Relaxed surfaces of Sr4As2O (I4/mmm)

Miller indices refer to the conventional cell with roughly a = 4.9 Å, c = 16.3 Å. A slab's termination, or an adsorbate's site, needn't be the most stable one. Unless it was free, the lattice is the bulk crystal's, which may come from another functional.

A (001) slab (4 As, 2 O and 8 Sr atoms), relaxed in r2SCAN+rVV10:
14
Lattice="4.8276 0 0 0 4.8276 0 0 0 29.1798" pbc="T T F"
Sr 0 0 7.76
As 2.414 2.414 8.271
O 0 0 10.328
Sr 2.414 0 10.466
Sr 0 2.414 10.466
As 2.414 2.414 12.734
Sr 0 0 13.354
Sr 2.414 2.414 15.826
As 0 0 16.446
Sr 2.414 0 18.713
Sr 0 2.414 18.713
O 2.414 2.414 18.852
As 0 0 20.909
Sr 2.414 2.414 21.42

A (110) slab (8 As, 4 O and 16 Sr atoms), relaxed in r2SCAN+rVV10:
28
Lattice="6.8273 0 0 -3.4136 8.1428 0 0 0 29.0545" pbc="T T F"
Sr 2.071 0 7.993
O 0.177 0 9.344
As 3.245 2.305 9.574
As -0.169 5.838 9.574
Sr -0.037 2.78 9.671
Sr 3.376 5.363 9.671
Sr 4.966 0 10.758
Sr 1.572 0 11.325
O 3.459 0 12.801
As -0.029 2.237 12.846
As 3.384 5.905 12.846
Sr 3.432 2.778 12.857
Sr 0.018 5.365 12.857
Sr 5.26 0 14.364
Sr 1.847 0 14.69
As 3.384 2.237 16.209
Sr 0.018 2.778 16.197
Sr 3.432 5.365 16.197
As -0.029 5.905 16.209
O 0.046 0 16.254
Sr 4.985 0 17.73
Sr 1.552 0 18.296
Sr 3.376 2.78 19.384
Sr -0.037 5.363 19.384
As -0.169 2.305 19.48
As 3.245 5.838 19.48
O 3.591 0 19.71
Sr 5.484 0 21.062

A (101) slab (12 As, 6 O and 24 Sr atoms), relaxed in r2SCAN+rVV10:
42
Lattice="4.8276 0 0 0 16.986 0 0 0 29.2855" pbc="T T F"
Sr 2.414 16.742 7.699
O 0 0.331 7.84
Sr 0 2.472 8.967
Sr 2.414 11.265 9.105
As 2.414 14.128 9.593
As 0 5.42 9.689
Sr 2.414 7.386 9.693
Sr 0 16.042 9.955
As 0 9.942 10.528
As 2.414 1.311 10.654
Sr 2.414 4.32 11.59
Sr 0 12.931 11.768
Sr 0 7.14 12.204
O 2.414 7.212 12.185
O 0 15.534 12.394
Sr 2.414 15.606 12.391
Sr 2.414 9.744 13.056
Sr 0 1.264 13.156
As 0 4.279 14.046
As 2.414 12.765 14.099
Sr 2.414 6.424 14.53
Sr 0 14.938 14.756
As 2.414 0.098 15.24
As 0 8.598 15.186
Sr 2.414 3.112 16.13
Sr 0 11.618 16.229
Sr 0 5.757 16.894
O 2.414 5.829 16.892
O 0 14.151 17.101
Sr 2.414 14.223 17.081
Sr 2.414 8.431 17.518
Sr 0 0.057 17.695
As 0 3.066 18.631
As 2.414 11.421 18.758
Sr 2.414 5.32 19.331
Sr 0 13.976 19.593
As 2.414 15.943 19.596
As 0 7.235 19.693
Sr 0 10.098 20.18
Sr 2.414 1.905 20.318
O 2.414 4.045 21.446
Sr 0 4.621 21.586

A (103) slab (16 As, 8 O and 32 Sr atoms), relaxed in r2SCAN+rVV10:
56
Lattice="9.6552 0 0 -2.4138 10.8969 0 0 0 29.8298" pbc="T T F"
Sr 0.048 1.772 7.805
Sr 0.047 5.32 8.31
Sr 4.838 4.761 8.367
As 7.438 3.289 9.042
As 2.275 3.261 9.11
Sr 7.076 0.094 9.394
O -0.011 0.263 9.485
Sr 0.145 10.874 9.498
O 4.834 0.184 9.873
As 4.826 7.316 9.94
As 0.005 7.599 10.014
Sr 7.162 9.142 10.969
Sr 2.503 9.05 11.101
Sr 2.415 5.468 11.44
Sr 7.261 5.528 11.397
Sr 0.007 1.942 11.479
Sr 4.8 1.881 11.55
As 7.27 0.035 12.728
As 2.379 0.067 12.767
O 7.242 7.674 13.03
O 2.417 7.68 13.138
Sr 4.841 7.686 13.129
Sr -0.008 7.787 13.099
As 0.003 4.393 13.47
As 4.827 4.393 13.477
Sr 7.239 9.838 14.841
Sr 7.236 2.376 14.931
Sr 2.371 6.076 14.935
Sr 7.284 6.093 14.895
Sr 2.419 9.793 14.899
Sr 2.416 2.332 14.989
As -0.003 7.777 16.36
As 4.828 7.776 16.353
Sr 0.008 4.382 16.731
Sr 4.814 4.484 16.701
O 7.238 4.489 16.692
O 2.414 4.495 16.8
As 0.035 1.206 17.062
As 4.799 1.237 17.102
Sr 4.855 10.288 18.28
Sr 2.395 6.642 18.433
Sr 7.24 6.701 18.389
Sr -0.007 10.228 18.351
Sr 7.153 3.12 18.729
Sr 2.493 3.028 18.861
As -0.005 4.57 19.816
As 4.829 4.853 19.89
O 7.235 1.089 19.957
O 2.424 1.01 20.344
Sr -0.145 1.296 20.332
Sr 4.993 1.179 20.436
As 7.381 8.909 20.72
As 2.217 8.881 20.787
Sr -0.047 6.849 21.52
Sr 4.817 7.409 21.463
Sr -0.048 10.397 22.025
